Relaxed structures from a DFT study of Cr on Fe's site at the 1/2⟨111⟩ edge dislocation in Fe (Im-3m)

They can include metastable forms and reference structures, such as a clean host or a free molecule. Learned potentials proposed many of the starting structures, and made any amorphous part.

The defect in the dipole's cell (CrFe413, net moment 942.7 μB), relaxed in RPBE with the first 234 atoms held:
414
Lattice="28.8571 0 0 0.4601 24.302 -2.3368 0 0 7.0104" pbc="T T T"
Fe 19.912 14.885 -1.191
Fe 22.296 14.915 -1.151
Fe 21.232 19.077 -1.162
Fe 18.516 23.093 -1.182
Fe 21.159 23.057 -1.178
Fe 23.8 23.116 -1.177
Fe 26.437 23.235 -1.18
Fe 29.063 23.362 -1.181
Fe 24.673 15.055 -1.128
Fe 27.058 15.206 -1.136
Fe 24.072 19.164 -1.126
Fe 26.697 19.292 -1.144
Fe 2.915 5.142 -0.064
Fe 28.783 9.1 -0.054
Fe 2.311 9.251 -0.061
Fe 19.186 16.955 -0.125
Fe 16.358 0.844 -0.014
Fe 18.963 0.768 -0.012
Fe 21.562 0.764 -0.009
Fe 24.165 0.832 -0.008
Fe 26.78 0.944 -0.008
Fe 0.549 1.071 -0.01
Fe 16.495 4.833 -0.001
Fe 19.018 4.776 -0.006
Fe 21.538 4.771 -0.01
Fe 24.061 4.819 -0.016
Fe 13.961 4.927 0.011
Fe 26.592 4.905 -0.027
Fe 0.289 5.014 -0.045
Fe 11.392 5.044 0.03
Fe 5.758 5.228 -0.026
Fe 8.711 5.183 0.043
Fe 19.075 8.824 -0.002
Fe 21.517 8.815 -0.012
Fe 16.642 8.893 0.009
Fe 23.954 8.869 -0.023
Fe 14.227 9.005 0.023
Fe 26.378 8.969 -0.037
Fe 19.1 12.886 -0.017
Fe 21.509 12.868 -0.005
Fe 23.915 12.954 0.004
Fe 26.311 13.09 0.006
Fe 20.262 21.062 -0.01
Fe 22.978 21.101 -0.009
Fe 25.655 21.223 -0.005
Fe 28.28 21.35 -0.007
Fe 21.465 16.928 0.061
Fe 23.765 17.067 0.117
Fe 26.132 17.222 0.066
Fe 3.989 7.301 1.024
Fe 23.175 6.814 1.149
Fe 25.643 6.891 1.134
Fe 28.095 6.998 1.107
Fe 1.65 7.131 1.064
Fe 27.935 11.119 1.145
Fe 19.218 19.089 1.117
Fe 18.134 2.784 1.157
Fe 20.696 2.759 1.159
Fe 23.259 2.795 1.161
Fe 15.561 2.864 1.159
Fe 25.834 2.881 1.157
Fe 12.964 2.98 1.162
Fe 28.434 2.996 1.153
Fe 2.218 3.128 1.152
Fe 10.323 3.118 1.163
Fe 4.911 3.227 1.159
Fe 7.631 3.224 1.157
Fe 18.226 6.809 1.169
Fe 20.7 6.785 1.16
Fe 15.76 6.883 1.184
Fe 13.311 6.99 1.209
Fe 6.277 7.383 1.156
Fe 20.705 10.839 1.16
Fe 18.283 10.878 1.164
Fe 23.126 10.881 1.155
Fe 25.536 10.984 1.151
Fe 20.707 14.876 1.16
Fe 23.089 14.955 1.196
Fe 25.466 15.108 1.209
Fe 27.858 15.252 1.196
Fe 22.215 19.087 1.201
Fe 24.962 19.21 1.206
Fe 27.552 19.33 1.186
Fe 19.397 23.07 1.155
Fe 22.04 23.067 1.16
Fe 24.68 23.152 1.159
Fe 27.313 23.277 1.156
Fe 10.902 7.126 1.251
Fe 8.564 7.299 1.29
Fe 17.228 0.813 2.323
Fe 19.829 0.758 2.326
Fe 22.429 0.78 2.329
Fe 14.614 0.921 2.323
Fe 25.035 0.866 2.329
Fe 27.654 0.986 2.328
Fe 1.427 1.114 2.326
Fe 17.337 4.809 2.334
Fe 19.858 4.768 2.329
Fe 22.378 4.782 2.325
Fe 24.903 4.844 2.318
Fe 14.808 4.893 2.343
Fe 27.439 4.939 2.305
Fe 1.152 5.053 2.284
Fe 3.833 5.187 2.271
Fe 6.786 5.226 2.34
Fe 19.888 8.814 2.332
Fe 22.33 8.826 2.321
Fe 17.452 8.864 2.342
Fe 24.764 8.898 2.31
Fe 27.182 9.01 2.294
Fe 0.723 9.148 2.278
Fe 3.103 9.303 2.28
Fe 19.902 12.868 2.324
Fe 22.312 12.887 2.336
Fe 24.714 12.997 2.343
Fe 27.108 13.139 2.342
Fe 19.949 16.928 2.261
Fe 18.454 21.105 2.325
Fe 21.17 21.061 2.326
Fe 23.876 21.135 2.331
Fe 26.535 21.267 2.333
Fe 12.255 5.003 2.36
Fe 9.629 5.136 2.378
Fe 15.03 8.964 2.354
Fe 22.228 16.955 2.445
Fe 24.544 17.124 2.438
Fe 26.936 17.266 2.389
Fe 28.905 7.039 3.431
Fe 2.44 7.182 3.382
Fe 4.756 7.35 3.377
Fe 16.42 2.832 3.494
Fe 18.988 2.769 3.494
Fe 21.55 2.764 3.497
Fe 24.116 2.819 3.496
Fe 13.833 2.939 3.498
Fe 26.697 2.917 3.492
Fe 0.451 3.039 3.488
Fe 11.209 3.071 3.5
Fe 3.111 3.171 3.49
Fe 5.817 3.244 3.495
Fe 8.532 3.199 3.496
Fe 19.05 6.795 3.502
Fe 21.525 6.789 3.493
Fe 23.999 6.835 3.481
Fe 16.581 6.854 3.515
Fe 26.463 6.924 3.462
Fe 14.125 6.951 3.536
Fe 21.512 10.844 3.494
Fe 16.676 10.941 3.502
Fe 19.089 10.857 3.499
Fe 23.931 10.91 3.49
Fe 26.337 11.027 3.485
Fe 28.733 11.167 3.479
Fe 19.118 14.914 3.47
Fe 21.502 14.886 3.511
Fe 23.881 15.003 3.542
Fe 26.261 15.158 3.543
Fe 20.204 19.078 3.482
Fe 23.154 19.119 3.55
Fe 25.834 19.253 3.537
Fe 17.636 23.124 3.493
Fe 20.278 23.059 3.494
Fe 22.92 23.088 3.497
Fe 25.559 23.192 3.495
Fe 28.189 23.32 3.493
Fe 11.698 7.077 3.571
Fe 9.333 7.237 3.621
Fe 7.034 7.377 3.561
Fe 28.29 4.976 4.635
Fe 2.024 5.096 4.615
Fe 4.773 5.219 4.62
Fe 25.572 8.932 4.641
Fe 27.984 9.053 4.625
Fe 1.518 9.198 4.612
Fe 18.096 0.787 4.66
Fe 20.696 0.757 4.663
Fe 23.297 0.803 4.665
Fe 15.487 0.881 4.66
Fe 25.907 0.903 4.666
Fe 28.53 1.028 4.664
Fe 2.307 1.154 4.661
Fe 18.177 4.79 4.668
Fe 20.698 4.767 4.664
Fe 23.219 4.798 4.66
Fe 15.652 4.861 4.676
Fe 25.747 4.873 4.651
Fe 13.11 4.964 4.69
Fe 10.52 5.088 4.71
Fe 7.771 5.216 4.704
Fe 18.263 8.841 4.675
Fe 20.703 8.811 4.664
Fe 23.143 8.844 4.654
Fe 15.835 8.926 4.686
Fe 18.298 12.915 4.654
Fe 20.706 12.862 4.665
Fe 23.114 12.917 4.676
Fe 25.513 13.043 4.681
Fe 27.906 13.187 4.677
Fe 20.707 16.922 4.667
Fe 19.356 21.081 4.664
Fe 22.076 21.078 4.663
Fe 24.768 21.178 4.669
Fe 27.41 21.31 4.669
Fe 22.994 17.005 4.798
Fe 25.335 17.175 4.757
Fe 3.219 7.24 5.703
Fe 17.278 2.805 5.83
Fe 19.842 2.76 5.832
Fe 22.404 2.776 5.834
Fe 24.974 2.848 5.832
Fe 14.699 2.899 5.833
Fe 12.089 3.024 5.836
Fe 27.563 2.955 5.827
Fe 1.332 3.083 5.825
Fe 4.009 3.205 5.829
Fe 6.725 3.243 5.831
Fe 9.43 3.163 5.835
Fe 17.403 6.829 5.847
Fe 19.875 6.787 5.836
Fe 22.351 6.799 5.826
Fe 24.822 6.861 5.813
Fe 27.28 6.96 5.791
Fe 0.853 7.084 5.754
Fe 5.519 7.377 5.761
Fe 19.897 10.843 5.834
Fe 17.479 10.907 5.838
Fe 22.32 10.858 5.83
Fe 24.734 10.944 5.826
Fe 27.137 11.072 5.82
Fe 0.674 11.216 5.814
Fe 14.941 6.915 5.864
Fe 12.502 7.032 5.894
Fe 10.112 7.178 5.942
Fe 7.797 7.349 5.946
Fe 17.534 15.002 -1.222
Fe 15.157 15.159 -1.225
Fe 0.604 15.336 -1.153
Fe 12.758 15.3 -1.21
Fe 3.026 15.435 -1.167
Fe 10.345 15.41 -1.196
Fe 5.465 15.489 -1.179
Fe 7.907 15.477 -1.189
Fe 18.278 19.121 -1.232
Fe 15.595 19.26 -1.219
Fe 0.392 19.401 -1.164
Fe 13.022 19.376 -1.198
Fe 2.922 19.489 -1.175
Fe 5.448 19.535 -1.182
Fe 7.968 19.533 -1.185
Fe 10.492 19.474 -1.185
Fe 15.877 23.205 -1.179
Fe 13.247 23.341 -1.177
Fe 2.82 23.475 -1.182
Fe 5.424 23.543 -1.18
Fe 8.023 23.543 -1.177
Fe 10.628 23.463 -1.177
Fe 16.873 17.126 -0.121
Fe 14.487 17.272 -0.07
Fe 13.741 0.965 -0.014
Fe 11.11 1.1 -0.011
Fe 3.186 1.191 -0.012
Fe 5.827 1.249 -0.011
Fe 8.47 1.214 -0.008
Fe 11.831 9.143 0.036
Fe 9.452 9.3 0.033
Fe 4.688 9.389 -0.038
Fe 7.072 9.417 0.003
Fe 16.699 12.995 -0.025
Fe 14.307 13.138 -0.025
Fe 28.704 13.233 0.001
Fe 11.912 13.279 -0.021
Fe 2.249 13.36 -0.005
Fe 4.662 13.444 -0.009
Fe 9.506 13.398 -0.021
Fe 7.085 13.454 -0.01
Fe 28.56 17.346 0.029
Fe 2.16 17.444 0.005
Fe 12.046 17.388 -0.041
Fe 4.635 17.507 -0.011
Fe 7.107 17.517 -0.023
Fe 9.584 17.475 -0.02
Fe 17.557 21.141 -0.015
Fe 14.897 21.28 -0.015
Fe 12.287 21.407 -0.011
Fe 2.011 21.458 -0.012
Fe 4.58 21.531 -0.013
Fe 9.708 21.501 -0.013
Fe 7.142 21.553 -0.008
Fe 1.471 11.263 1.141
Fe 3.869 11.387 1.146
Fe 18.325 14.954 1.123
Fe 15.95 15.108 1.109
Fe 13.561 15.255 1.122
Fe 11.149 15.38 1.135
Fe 8.722 15.463 1.145
Fe 16.467 19.216 1.112
Fe 13.876 19.34 1.133
Fe 11.33 19.441 1.146
Fe 15.875 10.98 1.167
Fe 13.478 11.115 1.171
Fe 11.087 11.258 1.171
Fe 6.277 11.438 1.16
Fe 8.687 11.386 1.167
Fe 1.411 15.373 1.178
Fe 3.84 15.46 1.164
Fe 6.284 15.496 1.155
Fe 1.238 19.433 1.169
Fe 3.766 19.508 1.158
Fe 6.292 19.536 1.155
Fe 8.808 19.516 1.152
Fe 16.757 23.163 1.156
Fe 14.123 23.296 1.16
Fe 1.079 23.403 1.155
Fe 11.502 23.43 1.158
Fe 3.688 23.504 1.155
Fe 8.89 23.521 1.16
Fe 6.288 23.555 1.16
Fe 17.653 17.067 2.2
Fe 11.989 1.056 2.324
Fe 4.065 1.22 2.325
Fe 6.708 1.249 2.328
Fe 9.351 1.182 2.328
Fe 5.482 9.417 2.312
Fe 17.498 12.952 2.314
Fe 15.104 13.088 2.311
Fe 12.713 13.232 2.314
Fe 0.647 13.278 2.335
Fe 3.052 13.395 2.33
Fe 7.895 13.448 2.325
Fe 10.312 13.357 2.315
Fe 5.471 13.459 2.326
Fe 15.29 17.227 2.251
Fe 10.408 17.45 2.312
Fe 12.861 17.353 2.29
Fe 2.982 17.47 2.336
Fe 5.458 17.516 2.324
Fe 7.933 17.509 2.311
Fe 15.778 21.234 2.321
Fe 13.155 21.367 2.323
Fe 29.146 21.389 2.329
Fe 2.87 21.487 2.324
Fe 5.436 21.543 2.323
Fe 7.998 21.537 2.33
Fe 10.568 21.48 2.324
Fe 12.628 9.094 2.369
Fe 10.244 9.247 2.375
Fe 7.866 9.389 2.352
Fe 0.52 17.382 2.357
Fe 16.743 15.054 3.446
Fe 17.36 19.169 3.443
Fe 14.276 11.068 3.507
Fe 11.883 11.213 3.51
Fe 2.269 11.308 3.478
Fe 9.488 11.348 3.507
Fe 4.672 11.416 3.487
Fe 7.082 11.435 3.498
Fe 14.362 15.207 3.452
Fe 11.957 15.34 3.468
Fe 28.658 15.295 3.526
Fe 2.218 15.407 3.51
Fe 9.536 15.436 3.479
Fe 4.655 15.48 3.498
Fe 7.095 15.489 3.487
Fe 14.734 19.302 3.462
Fe 12.178 19.411 3.48
Fe 28.402 19.366 3.516
Fe 2.081 19.462 3.502
Fe 4.61 19.523 3.493
Fe 7.127 19.539 3.488
Fe 9.65 19.5 3.489
Fe 14.999 23.25 3.496
Fe 1.95 23.44 3.491
Fe 12.372 23.385 3.497
Fe 4.557 23.527 3.493
Fe 7.156 23.549 3.496
Fe 9.759 23.498 3.497
Fe 18.423 17.004 4.531
Fe 3.895 9.35 4.625
Fe 15.901 13.04 4.648
Fe 13.509 13.186 4.65
Fe 16.09 17.178 4.571
Fe 13.683 17.313 4.615
Fe 11.23 17.422 4.644
Fe 12.866 1.01 4.66
Fe 10.23 1.144 4.664
Fe 4.946 1.241 4.662
Fe 7.589 1.237 4.666
Fe 13.426 9.047 4.701
Fe 11.037 9.194 4.713
Fe 8.66 9.348 4.699
Fe 6.277 9.428 4.662
Fe 1.447 13.321 4.67
Fe 11.11 13.325 4.654
Fe 3.857 13.424 4.666
Fe 8.701 13.425 4.657
Fe 6.28 13.467 4.661
Fe 27.745 17.307 4.713
Fe 1.334 17.414 4.686
Fe 3.8 17.491 4.669
Fe 6.279 17.521 4.654
Cr 8.759 17.496 4.651
Fe 16.664 21.186 4.659
Fe 14.022 21.324 4.66
Fe 1.151 21.425 4.663
Fe 11.423 21.44 4.663
Fe 3.727 21.511 4.659
Fe 6.292 21.545 4.661
Fe 8.852 21.525 4.664
Fe 15.075 11.023 5.842
Fe 12.68 11.164 5.846
Fe 10.287 11.308 5.845
Fe 3.069 11.351 5.817
Fe 5.475 11.435 5.827
Fe 7.884 11.415 5.838

The defect in the perfect supercell (CrFe215, net moment 479.8 μB), relaxed in RPBE with the first 40 atoms held:
216
Lattice="19.8285 0 0 9.9143 18.2137 3.5052 0 0 7.0104" pbc="T T T"
Fe 12.393 0 0
Fe 13.219 0 2.337
Fe 13.219 8.095 2.337
Fe 8.262 12.142 2.337
Fe 10.74 12.142 2.337
Fe 13.219 12.142 2.337
Fe 15.698 12.142 2.337
Fe 12.393 2.024 3.505
Fe 12.393 6.071 3.505
Fe 12.393 10.119 3.505
Fe 19.829 14.166 3.505
Fe 22.307 14.166 3.505
Fe 24.786 14.166 3.505
Fe 11.567 0 4.674
Fe 11.567 8.095 4.674
Fe 9.088 12.142 4.674
Fe 11.567 12.142 4.674
Fe 14.045 12.142 4.674
Fe 16.524 12.142 4.674
Fe 21.481 16.19 4.674
Fe 23.96 16.19 4.674
Fe 10.74 10.119 5.842
Fe 13.219 10.119 5.842
Fe 18.176 14.166 5.842
Fe 20.655 14.166 5.842
Fe 23.133 14.166 5.842
Fe 25.612 14.166 5.842
Fe 12.393 8.095 7.01
Fe 9.914 12.142 7.01
Fe 12.393 12.142 7.01
Fe 14.871 12.142 7.01
Fe 22.307 16.19 7.01
Fe 11.567 10.119 8.179
Fe 14.045 10.119 8.179
Fe 19.002 14.166 8.179
Fe 21.481 14.166 8.179
Fe 23.96 14.166 8.179
Fe 26.438 14.166 8.179
Fe 20.655 16.19 9.347
Fe 23.133 16.19 9.347
Fe 4.957 0.001 0
Fe 7.437 -0.001 0
Fe 9.916 -0.001 0
Fe 14.87 -0.001 -0.001
Fe 17.349 -0.001 -0.001
Fe 1.651 2.02 1.167
Fe 4.133 2.021 1.171
Fe 6.608 2.023 1.17
Fe 9.09 2.023 1.169
Fe 11.568 2.023 1.169
Fe 14.044 2.023 1.168
Fe 16.52 2.022 1.167
Fe 19.001 2.023 1.166
Fe 4.132 6.073 1.171
Fe 6.608 6.07 1.17
Fe 9.091 6.071 1.169
Fe 11.568 6.072 1.169
Fe 14.044 6.072 1.168
Fe 3.305 -0.001 2.333
Fe 8.263 -0.001 2.337
Fe 10.741 -0.001 2.337
Fe 15.696 -0.001 2.337
Fe 3.306 4.047 2.344
Fe 5.785 4.047 2.34
Fe 8.266 4.047 2.34
Fe 10.742 4.047 2.338
Fe 13.218 4.048 2.337
Fe 15.695 4.048 2.335
Fe 18.176 4.048 2.332
Fe 20.651 4.048 2.33
Fe 5.784 8.096 2.337
Fe 8.263 8.095 2.337
Fe 10.741 8.095 2.337
Fe 15.696 8.096 2.337
Fe 18.173 8.098 2.337
Fe 20.652 8.103 2.34
Fe 23.133 8.095 2.334
Fe 18.176 12.144 2.338
Fe 20.654 12.145 2.337
Fe 2.478 2.022 3.505
Fe 4.955 2.025 3.506
Fe 7.437 2.023 3.507
Fe 9.916 2.023 3.506
Fe 14.87 2.023 3.505
Fe 17.349 2.023 3.503
Fe 19.831 2.026 3.504
Fe 4.955 6.069 3.506
Fe 7.437 6.071 3.507
Fe 9.916 6.072 3.506
Fe 14.87 6.072 3.505
Fe 17.349 6.072 3.503
Fe 19.831 6.069 3.504
Fe 22.307 6.072 3.505
Fe 7.437 10.12 3.505
Fe 9.915 10.119 3.505
Fe 14.871 10.119 3.505
Fe 17.349 10.12 3.506
Fe 19.826 10.125 3.508
Fe 22.307 10.122 3.505
Fe 24.788 10.125 3.502
Fe 9.914 14.164 3.506
Fe 12.393 14.164 3.505
Fe 14.872 14.164 3.505
Fe 17.351 14.165 3.505
Fe 27.264 14.165 3.506
Fe 12.393 18.211 3.505
Fe 1.652 -0.001 4.677
Fe 9.09 -0.002 4.674
Fe 14.045 -0.001 4.673
Fe 16.523 -0.001 4.673
Fe 4.134 4.046 4.68
Fe 6.609 4.047 4.678
Fe 9.091 4.047 4.675
Fe 11.568 4.047 4.674
Fe 14.044 4.048 4.672
Fe 16.52 4.048 4.671
Fe 19 4.048 4.67
Fe 21.479 4.047 4.666
Fe 6.612 8.097 4.673
Fe 9.09 8.096 4.674
Fe 14.044 8.096 4.673
Fe 16.522 8.096 4.673
Fe 19.001 8.097 4.673
Fe 21.48 8.096 4.677
Fe 23.962 8.102 4.67
Fe 6.61 12.144 4.673
Fe 19.001 12.145 4.675
Fe 21.48 12.145 4.674
Fe 23.96 12.145 4.673
Fe 9.087 16.188 4.674
Fe 11.566 16.185 4.674
Fe 14.046 16.187 4.673
Fe 16.525 16.188 4.673
Fe 19.003 16.189 4.673
Fe 26.437 16.189 4.673
Fe 3.307 2.019 5.843
Fe 5.785 2.022 5.843
Fe 8.266 2.022 5.843
Fe 10.742 2.023 5.842
Fe 13.218 2.023 5.841
Fe 15.695 2.023 5.841
Fe 18.177 2.024 5.84
Fe 20.653 2.021 5.838
Fe 3.306 6.074 5.843
Fe 5.785 6.071 5.844
Fe 8.266 6.073 5.843
Fe 10.742 6.072 5.842
Fe 13.218 6.072 5.841
Fe 15.695 6.072 5.841
Fe 18.177 6.071 5.84
Fe 20.653 6.073 5.839
Fe 5.784 10.12 5.841
Fe 8.263 10.119 5.842
Fe 15.697 10.119 5.842
Fe 18.175 10.121 5.843
Fe 20.654 10.121 5.843
Fe 23.134 10.123 5.841
Fe 8.261 14.164 5.843
Fe 10.74 14.163 5.842
Fe 13.22 14.164 5.842
Fe 15.699 14.163 5.841
Fe 10.738 18.206 5.845
Fe 15.699 18.211 5.842
Fe 28.088 18.211 5.842
Fe 0.001 0.001 7.01
Cr 2.478 4.047 7.01
Fe 4.963 4.047 7.017
Fe 7.446 4.047 7.013
Fe 9.922 4.047 7.012
Fe 12.393 4.048 7.01
Fe 14.863 4.048 7.009
Fe 17.34 4.048 7.008
Fe 19.822 4.048 7.003
Fe 4.956 8.094 7.011
Fe 7.437 8.095 7.011
Fe 9.915 8.096 7.011
Fe 14.87 8.096 7.01
Fe 17.349 8.096 7.01
Fe 19.829 8.094 7.01
Fe 22.307 8.097 7.01
Fe 7.436 12.143 7.01
Fe 17.35 12.143 7.011
Fe 19.828 12.144 7.011
Fe 22.307 12.145 7.01
Fe 24.786 12.144 7.01
Fe 9.912 16.183 7.013
Fe 12.393 16.186 7.01
Fe 14.874 16.183 7.007
Fe 17.352 16.188 7.01
Fe 19.829 16.189 7.01
Fe 24.785 16.189 7.011
Fe 27.263 16.188 7.011
Fe 16.52 6.073 8.178
Fe 19 6.072 8.177
Fe 21.479 6.075 8.178
Fe 6.611 10.12 8.178
Fe 9.089 10.119 8.179
Fe 16.523 10.12 8.179
Fe 19.001 10.121 8.18
Fe 21.48 10.124 8.179
Fe 23.96 10.121 8.178
Fe 9.087 14.163 8.18
Fe 11.566 14.163 8.179
Fe 14.046 14.163 8.178
Fe 16.524 14.164 8.178
Fe 14.048 18.205 8.175
Fe 16.527 18.21 8.178
Fe 28.916 18.212 8.179
Fe 23.134 12.145 9.347
Fe 25.613 12.145 9.346
Fe 10.74 16.187 9.348
Fe 13.22 16.184 9.347
Fe 15.699 16.187 9.346
Fe 18.177 16.189 9.347
Fe 25.611 16.189 9.347
Fe 28.09 16.188 9.348
